Relaxed surfaces of SnHgAg2Te4 (P-42m)

Miller indices refer to the conventional cell with roughly a = 6.4 Å, c = 6.4 Å. A slab's termination, or an adsorbate's site, needn't be the most stable one. Unless it was free, the lattice is the bulk crystal's, which may come from another functional.

A (311) slab (12 Ag, 6 Hg, 6 Sn and 24 Te atoms), relaxed in r2SCAN+rVV10 with the first 20 atoms held:
48
Lattice="9.1146 0 0 4.4334 15.1019 0 0 0 27.9519" pbc="T T F"
Te 4.532 1.362 11.533
Te 11.326 8.942 11.549
Te 9.181 1.315 11.554
Te 6.821 8.86 11.588
Ag 2.299 2.026 13.008
Hg 6.857 2.026 13.008
Sn 4.516 9.577 13.008
Ag 9.073 9.577 13.008
Te 2.305 4.735 13.524
Te 6.81 4.817 13.485
Te 4.45 12.338 13.469
Te 9.098 12.292 13.49
Ag 4.557 5.451 14.944
Sn 9.115 5.451 14.944
Hg 6.774 13.002 14.944
Ag 11.331 13.002 14.944
Te 2.294 0.691 15.421
Te 4.582 8.166 15.426
Te 9.048 8.213 15.405
Te 6.903 0.609 15.46
Te 7.126 2.429 7.643
Te 2.405 1.776 7.796
Hg 11.452 15.08 8.575
Ag 4.603 2.765 9.119
Sn 9.458 2.863 9.207
Te 6.869 13.615 9.274
Te 9.397 5.618 9.424
Te 4.809 5.41 9.638
Te 11.262 12.682 9.689
Hg 6.703 11.166 10.276
Ag 7.173 5.748 10.948
Ag 4.555 13.657 10.971
Hg 2.607 6.146 11.054
Sn 9.06 13.74 11.117
Hg 11.346 9.399 16.334
Ag 6.77 9.393 16.355
Sn 4.604 1.521 16.827
Ag 9.19 1.602 16.896
Ag 2.109 3.91 17.431
Te 4.722 4.196 17.413
Te 8.629 4.299 17.408
Te 7.247 11.771 17.439
Te 11.735 11.839 17.456
Ag 9.52 13.158 18.218
Ag 7.256 0.185 18.737
Te 0.747 0.058 19.197
Sn 4.999 12.369 19.157
Te 4.663 0.455 19.36

A (311) slab (18 Ag, 9 Hg, 9 Sn and 36 Te atoms), relaxed in r2SCAN+rVV10 with the first 24 atoms held:
72
Lattice="9.1146 0 0 4.4334 15.1019 0 0 0 33.7599" pbc="T T F"
Ag 4.557 5.451 14.944
Sn 9.115 5.451 14.944
Hg 6.774 13.002 14.944
Ag 11.331 13.002 14.944
Te 2.294 0.691 15.421
Te 4.582 8.166 15.426
Te 9.048 8.213 15.405
Te 6.903 0.609 15.46
Sn 4.599 1.326 16.88
Ag 9.156 1.326 16.88
Ag 6.815 8.877 16.88
Hg 11.373 8.877 16.88
Te 4.532 4.087 17.341
Te 9.181 4.041 17.362
Te 6.821 11.586 17.396
Te 11.326 11.668 17.357
Ag 2.299 4.751 18.816
Hg 6.857 4.751 18.816
Sn 4.516 12.302 18.816
Ag 9.073 12.302 18.816
Te 2.305 7.46 19.332
Te 6.81 7.542 19.293
Te 9.098 15.017 19.298
Te 4.45 15.064 19.277
Te 7.188 2.414 7.608
Te 2.419 1.617 7.859
Hg 6.938 -0.001 8.602
Ag 4.658 2.693 9.031
Sn 9.499 2.804 9.224
Te 9.458 5.563 9.383
Te 6.903 13.443 9.456
Te 4.793 5.339 9.602
Te 11.17 12.734 9.771
Hg 6.832 10.962 10.443
Ag 7.19 5.676 10.827
Ag 4.482 13.693 10.928
Hg 2.633 6.184 11.039
Sn 9.044 13.825 11.298
Te 11.398 9.018 11.36
Te 9.209 1.309 11.61
Te 4.648 1.497 11.554
Te 6.687 8.578 11.65
Ag 9.11 9.385 12.873
Ag 2.368 2.046 13.006
Sn 4.406 9.569 13.035
Hg 6.959 2.132 13.077
Te 6.817 4.919 13.443
Te 4.467 12.36 13.414
Te 2.287 4.771 13.516
Te 9.072 12.148 13.545
Ag 6.887 0.601 20.802
Hg 2.336 0.692 20.794
Sn 9.106 8.061 20.794
Ag 4.525 7.803 20.93
Te 4.549 10.689 21.104
Te 2.217 3.484 21.248
Te 8.987 10.861 21.237
Te 6.916 3.328 21.27
Ag 6.645 12.035 22.083
Hg 11.365 11.959 22.085
Sn 4.591 4.154 22.661
Ag 9.093 4.156 22.845
Ag 2.428 6.937 23.196
Te 7.146 14.392 23.201
Te 11.721 14.407 23.233
Te 8.926 6.936 23.282
Te 5.031 6.777 23.399
Ag 5.042 0.584 23.947
Ag 7.153 2.627 24.574
Sn 4.935 14.95 25.009
Te 9.751 2.652 25.131
Te 4.54 2.948 25.134

A (001) slab (4 Ag, 2 Hg, 2 Sn and 8 Te atoms), relaxed in r2SCAN+rVV10:
16
Lattice="6.4157 0 0 0 6.4157 0 0 0 27.3483" pbc="T T F"
Ag 0 3.208 8.612
Te 4.664 1.276 8.743
Te 1.752 5.14 8.743
Hg 3.208 3.208 10.301
Sn 0 0 10.521
Te 1.54 1.707 12.114
Te 4.876 4.709 12.114
Ag 3.208 0 13.437
Ag 0 3.208 13.911
Te 4.709 1.54 15.235
Te 1.707 4.876 15.235
Sn 0 0 16.827
Hg 3.208 3.208 17.048
Te 1.276 1.752 18.605
Te 5.14 4.664 18.605
Ag 3.208 0 18.737

A (301) slab (12 Ag, 6 Hg, 6 Sn and 24 Te atoms), relaxed in r2SCAN+rVV10 with the first 24 atoms held:
48
Lattice="6.4157 0 0 0 20.4546 0 0 0 29.6299" pbc="T T F"
Te 4.826 2.052 12.248
Ag 3.208 7.209 12.277
Te 4.826 12.366 12.306
Hg 3.208 17.436 12.277
Ag 0 0.055 13.292
Te 1.59 5.221 13.295
Sn 0 10.283 13.292
Te 1.59 15.344 13.289
Hg 3.208 3.129 14.307
Te 4.826 8.199 14.278
Ag 3.208 13.356 14.307
Te 4.826 18.513 14.336
Te 1.59 1.037 15.32
Ag 0 6.203 15.323
Te 1.59 11.369 15.325
Sn 0 16.43 15.323
Hg 3.208 9.276 16.338
Te 4.826 14.346 16.309
Ag 3.208 19.504 16.338
Te 4.826 4.206 16.367
Sn 0 2.123 17.353
Te 1.59 7.184 17.351
Ag 0 12.35 17.353
Te 1.59 17.516 17.356
Te 4.503 20.22 8.139
Ag 6.085 1.776 8.734
Te 1.607 3.495 9.137
Sn 5.869 18.742 9.925
Te 4.644 16.318 10.028
Ag 3.214 1.46 10.062
Te 4.577 5.967 10.138
Ag 0.02 7.716 10.72
Sn 6.371 4.217 11.24
Te 1.679 19.679 11.217
Te 1.799 9.52 11.353
Ag 5.916 14.732 11.745
Hg 2.666 14.96 17.96
Ag 3.12 5.079 18.408
Te 5.154 20.247 18.353
Te 4.684 10.431 18.467
Hg 3.225 1.443 19.078
Sn 6.227 8.242 19.197
Te 1.325 3.224 19.591
Te 1.32 13.361 19.623
Ag 2.48 10.967 19.901
Te 4.998 5.961 20.384
Hg 3.015 7.566 21.043
Te 1.063 9.259 21.539

A (301) slab (18 Ag, 9 Hg, 9 Sn and 36 Te atoms), relaxed in r2SCAN+rVV10 with the first 24 atoms held:
72
Lattice="6.4157 0 0 0 20.4546 0 0 0 35.7218" pbc="T T F"
Te 1.59 1.037 15.32
Ag 0 6.203 15.323
Te 1.59 11.369 15.325
Sn 0 16.43 15.323
Hg 3.208 9.276 16.338
Te 4.826 14.346 16.309
Ag 3.208 19.504 16.338
Te 4.826 4.206 16.367
Sn 0 2.123 17.353
Te 1.59 7.184 17.351
Ag 0 12.35 17.353
Te 1.59 17.516 17.356
Te 4.826 0.039 18.34
Ag 3.208 5.196 18.369
Te 4.826 10.354 18.398
Hg 3.208 15.424 18.369
Te 1.59 3.209 19.387
Sn 0 8.27 19.384
Te 1.59 13.332 19.381
Ag 0 18.498 19.384
Hg 3.208 1.117 20.399
Te 4.826 6.187 20.37
Ag 3.208 11.344 20.399
Te 4.826 16.501 20.428
Te 4.625 20.011 8.645
Ag 6.192 1.635 8.992
Te 1.63 3.475 9.207
Ag 3.395 1.633 10.136
Te 4.604 5.834 10.091
Te 4.932 16.218 10.418
Sn 5.877 18.774 10.731
Ag 6.226 7.779 10.761
Te 1.749 9.486 11.219
Sn 0.057 4.256 11.349
Te 1.984 19.68 11.317
Ag 3.365 7.376 12.038
Te 4.736 11.966 11.977
Ag 5.894 14.363 12.154
Hg 2.961 17.186 12.24
Te 4.954 2.089 12.394
Sn 0.065 10.246 13.249
Ag 0.026 20.323 13.226
Te 1.7 5.407 13.324
Te 1.682 15.123 13.536
Hg 3.135 3.207 14.25
Ag 3.586 13.005 14.2
Te 4.827 8.189 14.282
Te 4.757 18.426 14.317
Sn 0.029 14.449 21.414
Te 1.739 19.369 21.411
Ag 0.047 4.231 21.456
Te 1.426 9.48 21.499
Hg 3.248 7.547 22.216
Te 4.93 12.291 22.402
Te 4.796 2.22 22.459
Ag 3.238 17.242 22.576
Sn 0.001 0.084 23.229
Te 1.816 5.195 23.356
Te 1.398 15.469 23.607
Ag 0.213 10.581 23.876
Hg 2.807 13.024 24.036
Te 4.822 8.437 24.431
Te 5.174 18.285 24.426
Ag 3.121 3.016 24.548
Sn 6.332 6.19 25.122
Hg 3.219 19.933 25.087
Te 1.247 1.189 25.547
Ag 2.638 8.98 25.894
Te 1.686 11.49 25.956
Te 5.073 3.972 26.41
Hg 3.104 5.616 27.024
Te 1.115 7.285 27.458

A (111) slab (6 Ag, 3 Hg, 3 Sn and 12 Te atoms), relaxed in r2SCAN+rVV10 with the first 8 atoms held:
24
Lattice="9.0732 0 0 4.5366 7.9054 0 0 0 22.7883" pbc="T T F"
Te 6.785 6.634 10.915
Te 11.361 6.634 10.915
Te 4.537 2.775 10.957
Te 9.073 2.753 10.989
Hg 4.537 0.095 11.873
Sn 9.073 0.095 11.873
Ag 6.805 4.048 11.873
Ag 11.341 4.048 11.873
Te 2.309 1.391 7.115
Te 6.764 1.391 7.115
Te 4.537 5.308 7.112
Te 9.073 5.487 7.489
Sn 4.537 2.724 8.146
Hg 9.073 2.771 8.056
Ag 6.701 6.692 8.123
Ag 11.445 6.692 8.123
Te 4.537 0.078 14.717
Te 9.073 0.111 14.713
Te 7.028 4.149 14.666
Te 11.118 4.149 14.666
Hg 4.537 5.203 14.936
Ag 2.296 1.507 14.961
Ag 6.777 1.507 14.961
Sn 9.073 5.536 16.222

A (211) slab (8 Ag, 4 Hg, 4 Sn and 16 Te atoms), relaxed in r2SCAN+rVV10 with the first 16 atoms held:
32
Lattice="9.1146 0 0 -0.0826 11.1459 0 0 0 23.5992" pbc="T T F"
Ag 2.299 3.676 9.838
Hg 6.857 3.676 9.838
Te 6.81 6.508 9.823
Te 2.305 6.434 9.875
Sn 0 7.386 11.149
Ag 4.557 7.386 11.149
Te -0.066 10.185 11.123
Te 4.582 10.143 11.153
Te 2.294 2.781 12.446
Te 6.903 2.707 12.498
Hg 2.258 11.096 12.461
Ag 6.815 11.096 12.461
Te 4.532 6.459 13.747
Ag 0.041 3.659 13.773
Sn 4.599 3.659 13.773
Te 0.066 6.417 13.776
Te 6.583 10.749 6.876
Te 2.25 10.855 7.056
Hg 2.176 8.552 8.281
Te 4.533 3.079 8.392
Ag 7.143 8.68 8.363
Ag 8.888 0.007 8.54
Sn 4.636 0.331 8.612
Te 0.047 2.733 8.715
Hg 6.885 7.747 14.443
Ag 2.275 7.909 14.429
Te 6.634 10.334 15.163
Te 2.139 10.502 15.225
Ag 4.486 0.704 15.794
Te 8.307 2.866 16.395
Te 5.532 3.081 16.515
Sn 8.841 11.143 16.824

A (221) slab (20 Ag, 10 Hg, 10 Sn and 40 Te atoms), relaxed in r2SCAN+rVV10 with the first 28 atoms held:
80
Lattice="14.4506 0 0 -5.6968 17.2289 0 0 0 25.0666" pbc="T T F"
Sn 2.953 0.976 10.911
Hg 1.528 5.284 10.911
Sn 0.104 9.591 10.911
Hg -1.32 13.898 10.911
Te 9.543 7.934 11.445
Te 6.695 16.548 11.445
Te 10.955 3.622 11.481
Te 8.107 12.237 11.481
Ag 13.078 1.935 11.981
Ag 11.654 6.243 11.981
Ag 10.23 10.55 11.981
Ag 8.806 14.857 11.981
Te 7.964 0.265 12.5
Te 6.552 4.535 12.5
Te 5.116 8.879 12.5
Te 3.704 13.149 12.5
Sn 8.754 2.894 13.052
Hg 7.33 7.202 13.052
Sn 5.905 11.509 13.052
Hg 4.481 15.816 13.052
Te 3.742 1.237 13.585
Te 2.306 5.541 13.622
Te 0.894 9.852 13.585
Te -0.543 14.155 13.622
Ag 4.429 3.854 14.122
Ag 3.005 8.161 14.122
Ag 1.581 12.468 14.122
Ag 0.156 16.775 14.122
Te 10.266 8.143 6.785
Te 7.417 16.757 6.785
Te 9.171 0.572 8.116
Te 7.704 4.973 8.116
Te 6.322 9.186 8.116
Te 4.855 13.588 8.116
Ag -0.302 1.387 8.344
Ag -3.15 10.002 8.344
Ag -2.255 7.289 8.367
Ag -5.103 15.903 8.367
Sn 8.469 7.557 8.857
Sn 5.621 16.171 8.857
Te 4.919 1.633 9.152
Hg 9.404 3.095 9.205
Te 2.07 10.248 9.152
Hg 6.556 11.709 9.205
Te 3.663 5.998 9.369
Te 0.814 14.613 9.369
Ag 7.036 0.017 9.867
Ag 5.652 4.197 9.872
Ag 4.188 8.631 9.867
Ag 2.803 12.812 9.872
Te 0.736 2.619 10.416
Te -0.691 6.95 10.447
Te -2.112 11.234 10.416
Te -3.539 15.564 10.447
Hg 1.353 0.19 14.503
Hg -1.495 8.805 14.503
Te 13.742 2.044 14.712
Te 10.894 10.658 14.712
Te -2.013 6.136 14.777
Te -4.861 14.751 14.777
Sn 0.464 4.56 15.447
Sn -2.385 13.175 15.447
Ag 11.285 1.421 15.669
Ag 9.934 6.101 15.725
Ag 8.436 10.036 15.669
Ag 7.086 14.716 15.725
Te 9.331 3.309 15.83
Te 6.483 11.924 15.83
Te 7.641 7.455 15.878
Te 4.793 16.069 15.878
Hg 7.369 1.546 16.39
Hg 4.521 10.16 16.39
Te 4.748 4.001 16.873
Te 1.9 12.616 16.873
Te 3.106 8.019 16.985
Te 0.257 16.633 16.985
Te 2.152 4.09 17.76
Sn 5.556 6.666 17.837
Te -0.696 12.704 17.76
Sn 2.708 15.28 17.837

A (101) slab (6 Ag, 3 Hg, 3 Sn and 12 Te atoms), relaxed in r2SCAN+rVV10 with the first 8 atoms held:
24
Lattice="6.4157 0 0 0 9.1146 0 0 0 25.8638" pbc="T T F"
Te 1.59 0.149 11.808
Ag 3.208 2.382 11.783
Te 1.59 4.615 11.757
Hg 3.208 6.939 11.783
Te 4.826 2.376 14.016
Ag 0 0.124 14.061
Sn 0 4.681 14.061
Te 4.826 6.986 14.107
Te 1.6 4.692 6.86
Te 1.398 0.048 7.206
Hg 2.727 2.459 7.864
Ag 2.701 6.883 7.963
Ag 0.308 4.632 9.234
Sn 6.358 0.056 9.533
Te 4.899 6.784 9.531
Te 4.923 2.458 9.606
Te 1.707 0.051 16.272
Hg 3.178 2.624 16.332
Te 1.595 4.915 16.375
Ag 3.571 7.052 16.576
Sn 5.709 8.923 17.617
Ag 5.844 4.444 17.977
Te 4.651 2.128 18.725
Te 4.82 6.753 19.039

A (212) slab (10 Ag, 5 Hg, 5 Sn and 20 Te atoms), relaxed in r2SCAN+rVV10 with the first 16 atoms held:
40
Lattice="9.1146 0 0 -4.516 13.6166 0 0 0 24.6371" pbc="T T F"
Te 4.615 8.352 10.43
Te 0.149 8.369 10.478
Hg -2.175 6.836 10.996
Ag 2.382 6.836 10.996
Te 2.376 12.104 11.494
Te -2.129 12.135 11.58
Ag 0.124 10.621 12.069
Sn 4.681 10.621 12.069
Te 0.149 2.323 12.626
Te 4.615 2.306 12.577
Ag 2.382 0.79 13.143
Hg 6.939 0.79 13.143
Te 2.376 6.059 13.641
Te 6.986 6.089 13.727
Ag 0.124 4.575 14.216
Sn 4.681 4.575 14.216
Te 2.39 10.835 7.079
Te -2.119 10.979 7.152
Te -0.03 1.036 8.177
Sn 0.13 10.082 8.341
Ag 4.704 10.088 8.326
Te 4.767 1.002 8.575
Ag 2.447 12.998 8.866
Hg -2.177 13.417 8.96
Te 2.303 4.669 9.25
Te 6.938 4.659 9.223
Sn 0.079 3.178 9.958
Ag 4.595 3.338 9.992
Ag -2.099 8.569 14.717
Hg 2.34 8.593 14.691
Te 4.736 10.005 14.837
Te 0.087 10.127 14.829
Ag 4.788 12.584 15.714
Te 2.624 0.092 15.839
Te 6.948 0.232 15.912
Ag 6.973 2.851 16.628
Hg 2.174 2.682 16.66
Te 4.638 4.229 16.933
Te 0.082 4.311 17.006
Sn 0.313 12.175 16.95
